Relaxed structures: P-421c Pd4Se(100) on P63/mmc Hf(0001)

3 cells of Pd4Se(100) on 10 of Hf(0001), with [001] along [1-100]; the film is strained by +0.9% and −2.9% in the plane and +1.4% along its normal. The learned potential PET-MAD placed the film on the substrate, for up to three pairs of terminations. DFT then relaxed up to 6 Å on each side of the interface, with the rest of the substrate held and the rest of the film rigid, and the same atoms of each slab alone.

The interface (50 Hf, 60 Pd and 15 Se atoms), relaxed in r2SCAN+rVV10:
125
Lattice="0 5.5126 0 -15.9136 0 0 0 0 38.4" pbc="T T F"
Hf -14.326 0.919 7.008
Hf -11.143 0.919 7.008
Hf -7.96 0.919 7.008
Hf -4.778 0.919 7.008
Hf -1.595 0.919 7.008
Hf -12.734 3.675 7.008
Hf -9.552 3.675 7.008
Hf -6.369 3.675 7.008
Hf -3.186 3.675 7.008
Hf -0.004 3.675 7.008
Hf -12.732 1.836 9.429
Hf -9.549 1.836 9.429
Hf -6.366 1.836 9.429
Hf -3.183 1.836 9.429
Hf -0.001 1.836 9.429
Hf -14.323 4.593 9.429
Hf -11.14 4.593 9.429
Hf -7.957 4.593 9.429
Hf -4.775 4.593 9.429
Hf -1.592 4.593 9.429
Hf -14.322 0.919 11.992
Hf -11.139 0.919 11.992
Hf -7.957 0.919 11.992
Hf -4.774 0.919 11.992
Hf -1.591 0.919 11.992
Hf -12.731 3.675 11.992
Hf -9.548 3.675 11.992
Hf -6.365 3.675 11.992
Hf -3.183 3.675 11.992
Hf 0 3.675 11.992
Hf -12.758 1.83 14.499
Hf -6.294 1.773 14.504
Hf -3.222 1.766 14.545
Hf -0.031 1.839 14.544
Hf -9.589 1.95 14.522
Hf -14.335 4.609 14.535
Hf -8.032 4.572 14.463
Hf -1.553 4.593 14.498
Hf -4.774 4.656 14.496
Hf -11.093 4.641 14.575
Hf -8.033 0.948 16.83
Hf -6.408 3.626 16.794
Hf -3.246 3.615 16.869
Hf -12.69 3.684 16.941
Hf -14.314 0.941 16.998
Hf -11.164 1.013 16.983
Hf -15.909 3.673 17.02
Hf -1.568 0.901 17.052
Hf -9.517 3.731 17.171
Hf -4.933 0.863 17.422
Pd -7.22 5.043 18.89
Pd -12.612 5.435 18.924
Pd -7.445 2.3 19.005
Pd -4.967 3.494 19.027
Pd -2.19 4.58 19.003
Pd -2.947 1.811 19.097
Pd -15.519 5.299 19.128
Pd -9.73 0.674 19.159
Pd -0.374 2.374 19.249
Pd -13.628 2.488 19.154
Pd -11.015 3.076 19.21
Pd -5.189 0.813 20.127
Se -9.046 4.224 20.63
Se -14.105 4.372 20.927
Se -3.643 4.494 21.021
Pd -1.915 0.715 21.323
Pd -7.593 0.658 21.423
Pd -12.625 0.809 21.418
Pd -6.872 3.423 21.619
Pd -1.533 3.441 21.712
Pd -12.122 3.504 21.906
Pd -14.904 2.311 21.993
Pd -9.593 2.368 22.094
Pd -4.21 2.401 22.128
Pd -10.084 5.186 22.648
Pd -15.47 5.159 22.716
Pd -4.979 5.23 22.801
Se -6.327 1.688 23.32
Se -11.528 1.606 23.417
Se -0.938 1.64 23.381
Pd -13.007 5.217 24.043
Pd -7.687 5.197 24.046
Pd -2.406 5.207 23.99
Pd -13.545 2.459 24.576
Pd -8.24 2.459 24.576
Pd -2.936 2.459 24.576
Pd -10.895 3.51 24.802
Pd -5.59 3.51 24.802
Pd -0.286 3.51 24.802
Pd -15.666 0.757 25.346
Pd -10.362 0.757 25.346
Pd -5.057 0.757 25.346
Se -14.226 4.364 26.022
Se -8.922 4.364 26.022
Se -3.617 4.364 26.022
Pd -12.778 0.754 26.716
Pd -7.474 0.754 26.716
Pd -2.169 0.754 26.716
Pd -12.252 3.54 27.25
Pd -6.948 3.54 27.25
Pd -1.643 3.54 27.25
Pd -14.922 2.461 27.443
Pd -9.618 2.461 27.443
Pd -4.313 2.461 27.443
Pd -15.388 5.237 27.97
Pd -10.084 5.237 27.97
Pd -4.779 5.237 27.97
Se -11.616 1.637 28.701
Se -6.311 1.637 28.701
Se -1.006 1.637 28.701
Pd -12.946 5.256 29.501
Pd -7.641 5.256 29.501
Pd -2.337 5.256 29.501
Pd -13.536 2.538 29.908
Pd -8.231 2.538 29.908
Pd -2.927 2.538 29.908
Pd -10.842 3.505 30.109
Pd -5.538 3.505 30.109
Pd -0.233 3.505 30.109
Pd -15.532 0.735 30.51
Pd -10.228 0.735 30.51
Pd -4.923 0.735 30.51
Se -14.253 4.37 31.372
Se -8.949 4.37 31.372
Se -3.644 4.37 31.372

The strained slab of P-421c Pd4Se(100) alone (60 Pd and 15 Se atoms), relaxed in r2SCAN+rVV10:
75
Lattice="0 5.5126 0 -15.9136 0 0 0 0 25.92" pbc="T T F"
Pd -12.375 1.306 6.584
Pd -2.42 0.144 6.769
Pd -7.633 5.267 6.811
Se -14.311 0.044 7.212
Pd -8.112 2.369 7.384
Pd -5.678 3.531 7.538
Pd -2.755 2.671 7.596
Pd -11.034 3.348 7.749
Pd -5.271 0.921 7.783
Pd -13.77 3.261 7.754
Pd -0.148 1.604 7.892
Pd -0.371 4.321 7.974
Pd -10.304 0.719 8.065
Se -3.8 4.639 8.423
Se -8.971 4.307 8.537
Pd -13.021 0.692 9.222
Pd -7.488 0.68 9.404
Pd -2.187 0.664 9.435
Pd -7.034 3.491 9.919
Pd -4.329 2.423 10.026
Pd -12.396 3.584 10.048
Pd -9.616 2.427 10.146
Pd -1.763 3.48 10.083
Pd -14.939 2.581 10.154
Pd -15.398 5.245 10.462
Pd -4.826 5.155 10.604
Pd -10.131 5.146 10.663
Se -11.651 1.555 11.2
Se -6.264 1.593 11.306
Se -0.914 1.554 11.315
Pd -7.724 5.219 12.025
Pd -13.115 5.254 12.016
Pd -2.446 5.25 12.05
Pd -13.59 2.453 12.517
Pd -8.285 2.453 12.517
Pd -2.981 2.453 12.517
Pd -10.94 3.504 12.743
Pd -5.635 3.504 12.743
Pd -0.331 3.504 12.743
Pd -15.711 0.75 13.287
Pd -10.407 0.75 13.287
Pd -5.102 0.75 13.287
Se -14.271 4.357 13.963
Se -8.967 4.357 13.963
Se -3.662 4.357 13.963
Pd -12.823 0.747 14.657
Pd -7.518 0.747 14.657
Pd -2.214 0.747 14.657
Pd -12.297 3.533 15.191
Pd -6.993 3.533 15.191
Pd -1.688 3.533 15.191
Pd -14.967 2.454 15.383
Pd -9.662 2.454 15.383
Pd -4.358 2.454 15.383
Pd -15.433 5.231 15.911
Pd -10.129 5.231 15.911
Pd -4.824 5.231 15.911
Se -11.661 1.63 16.642
Se -6.356 1.63 16.642
Se -1.051 1.63 16.642
Pd -12.991 5.249 17.442
Pd -7.686 5.249 17.442
Pd -2.381 5.249 17.442
Pd -13.581 2.531 17.849
Pd -8.276 2.531 17.849
Pd -2.972 2.531 17.849
Pd -10.887 3.498 18.05
Pd -5.583 3.498 18.05
Pd -0.278 3.498 18.05
Pd -15.577 0.728 18.451
Pd -10.273 0.728 18.451
Pd -4.968 0.728 18.451
Se -14.298 4.363 19.313
Se -8.994 4.363 19.313
Se -3.689 4.363 19.313

The interface (50 Hf, 60 Pd and 15 Se atoms), relaxed in r2SCAN+rVV10:
125
Lattice="0 5.5126 0 -15.9136 0 0 0 0 38.4" pbc="T T F"
Hf -14.326 0.919 7.128
Hf -11.143 0.919 7.128
Hf -7.96 0.919 7.128
Hf -4.778 0.919 7.128
Hf -1.595 0.919 7.128
Hf -12.734 3.675 7.128
Hf -9.552 3.675 7.128
Hf -6.369 3.675 7.128
Hf -3.186 3.675 7.128
Hf -0.004 3.675 7.128
Hf -12.732 1.836 9.549
Hf -9.549 1.836 9.549
Hf -6.366 1.836 9.549
Hf -3.183 1.836 9.549
Hf -0.001 1.836 9.549
Hf -14.323 4.593 9.549
Hf -11.14 4.593 9.549
Hf -7.957 4.593 9.549
Hf -4.775 4.593 9.549
Hf -1.592 4.593 9.549
Hf -14.322 0.919 12.111
Hf -11.139 0.919 12.111
Hf -7.957 0.919 12.111
Hf -4.774 0.919 12.111
Hf -1.591 0.919 12.111
Hf -12.731 3.675 12.111
Hf -9.548 3.675 12.111
Hf -6.365 3.675 12.111
Hf -3.183 3.675 12.111
Hf 0 3.675 12.111
Hf -15.85 1.787 14.637
Hf -12.802 1.795 14.595
Hf -6.371 1.808 14.582
Hf -9.52 1.886 14.62
Hf -11.066 4.518 14.591
Hf -1.704 4.628 14.64
Hf -14.292 4.666 14.603
Hf -3.201 1.972 14.681
Hf -7.993 4.562 14.661
Hf -4.76 4.605 14.726
Hf -11.123 0.846 16.924
Hf -12.705 3.615 16.931
Hf -0.049 3.726 16.904
Hf -7.945 0.836 17.029
Hf -1.592 1.022 17.025
Hf -4.802 1.034 17.083
Hf -6.404 3.643 17.093
Hf -14.297 0.804 17.352
Hf -9.575 3.56 17.742
Hf -3.103 3.879 17.654
Se -14.508 3.109 18.994
Pd -9.505 0.585 19.087
Pd -11.938 2.236 19.121
Pd -11.995 5.002 19.087
Pd -0.621 5.216 19.138
Pd -3.224 0.787 19.213
Pd -7.288 2.184 19.247
Pd -5.851 5.236 19.209
Pd -1.065 2.484 19.26
Se -4.806 2.881 19.452
Pd -14.316 0.947 20.166
Se -9.76 2.819 20.352
Pd -2.897 4.041 20.652
Pd -8.074 4.475 20.748
Pd -13.68 4.001 21.028
Se -1.626 0.763 21.433
Se -12.187 0.701 21.547
Se -6.759 0.869 21.517
Pd -5.32 4.432 22.064
Pd -0.246 4.368 22.087
Pd -10.732 4.353 22.15
Pd -15.499 1.609 22.607
Pd -10.138 1.604 22.741
Pd -4.801 1.654 22.715
Pd -2.193 2.618 22.949
Pd -7.443 2.744 22.938
Pd -12.798 2.52 23.051
Pd -13.411 5.319 23.444
Pd -8.021 5.445 23.428
Pd -2.755 5.361 23.396
Se -14.85 3.468 24.108
Se -4.184 3.519 24.146
Se -9.452 3.532 24.17
Pd -10.933 5.409 24.803
Pd -5.628 5.409 24.803
Pd -0.324 5.409 24.803
Pd -11.463 2.649 25.348
Pd -6.159 2.649 25.348
Pd -0.854 2.649 25.348
Pd -14.118 1.598 25.573
Pd -8.813 1.598 25.573
Pd -3.509 1.598 25.573
Pd -13.585 4.351 26.117
Pd -8.28 4.351 26.117
Pd -2.976 4.351 26.117
Se -12.116 0.74 26.776
Se -6.812 0.74 26.776
Se -1.507 0.74 26.776
Pd -10.678 4.326 27.505
Pd -5.373 4.326 27.505
Pd -0.069 4.326 27.505
Pd -15.497 1.563 28.044
Pd -10.192 1.563 28.044
Pd -4.888 1.563 28.044
Pd -12.905 2.637 28.169
Pd -7.6 2.637 28.169
Pd -2.295 2.637 28.169
Pd -13.287 5.356 28.704
Pd -7.983 5.356 28.704
Pd -2.678 5.356 28.704
Se -14.866 3.517 29.603
Se -9.561 3.517 29.603
Se -4.257 3.517 29.603
Pd -10.974 5.372 30.261
Pd -5.67 5.372 30.261
Pd -0.365 5.372 30.261
Pd -11.548 2.477 30.515
Pd -6.243 2.477 30.515
Pd -0.938 2.477 30.515
Pd -14.057 1.507 30.692
Pd -8.752 1.507 30.692
Pd -3.448 1.507 30.692
Pd -13.389 4.434 31.244
Pd -8.085 4.434 31.244
Pd -2.78 4.434 31.244

The strained slab of P-421c Pd4Se(100) alone (60 Pd and 15 Se atoms), relaxed in r2SCAN+rVV10:
75
Lattice="0 5.5126 0 -15.9136 0 0 0 0 25.6" pbc="T T F"
Se -14.802 3.522 6.616
Se -9.497 3.522 6.616
Se -4.194 3.522 6.616
Pd -10.759 5.441 7.417
Pd -5.455 5.442 7.417
Pd -0.15 5.441 7.417
Pd -11.437 2.722 7.871
Pd -6.132 2.723 7.872
Pd -0.828 2.723 7.872
Pd -14.139 1.731 8.129
Pd -8.835 1.731 8.129
Pd -3.531 1.731 8.129
Pd -13.575 4.433 8.517
Pd -8.271 4.434 8.518
Pd -2.966 4.434 8.517
Se -12.164 0.793 9.214
Se -6.859 0.793 9.214
Se -1.554 0.793 9.214
Pd -10.683 4.399 9.988
Pd -5.377 4.399 9.988
Pd -0.072 4.399 9.988
Pd -15.492 1.611 10.535
Pd -10.187 1.611 10.534
Pd -4.883 1.611 10.535
Pd -12.818 2.693 10.683
Pd -7.513 2.694 10.683
Pd -2.208 2.694 10.683
Pd -13.346 5.44 11.223
Pd -8.042 5.44 11.224
Pd -2.737 5.44 11.223
Se -14.79 3.535 11.938
Se -9.485 3.535 11.938
Se -4.18 3.535 11.938
Pd -10.943 5.429 12.59
Pd -5.639 5.429 12.59
Pd -0.334 5.429 12.59
Pd -11.474 2.669 13.134
Pd -6.17 2.669 13.134
Pd -0.865 2.669 13.134
Pd -14.129 1.618 13.36
Pd -8.824 1.618 13.36
Pd -3.519 1.618 13.36
Pd -13.596 4.372 13.904
Pd -8.291 4.372 13.904
Pd -2.986 4.372 13.904
Se -12.127 0.761 14.563
Se -6.822 0.761 14.563
Se -1.518 0.761 14.563
Pd -10.688 4.346 15.292
Pd -5.384 4.346 15.292
Pd -0.079 4.346 15.292
Pd -15.508 1.583 15.831
Pd -10.203 1.583 15.831
Pd -4.899 1.583 15.831
Pd -12.915 2.658 15.955
Pd -7.611 2.658 15.955
Pd -2.306 2.658 15.955
Pd -13.298 5.377 16.491
Pd -7.994 5.377 16.491
Pd -2.689 5.377 16.491
Se -14.877 3.538 17.39
Se -9.572 3.538 17.39
Se -4.268 3.538 17.39
Pd -10.985 5.393 18.048
Pd -5.68 5.393 18.048
Pd -0.376 5.393 18.048
Pd -11.558 2.498 18.301
Pd -6.254 2.498 18.301
Pd -0.949 2.498 18.301
Pd -14.068 1.528 18.479
Pd -8.763 1.528 18.479
Pd -3.459 1.528 18.479
Pd -13.4 4.454 19.03
Pd -8.095 4.454 19.03
Pd -2.791 4.454 19.03
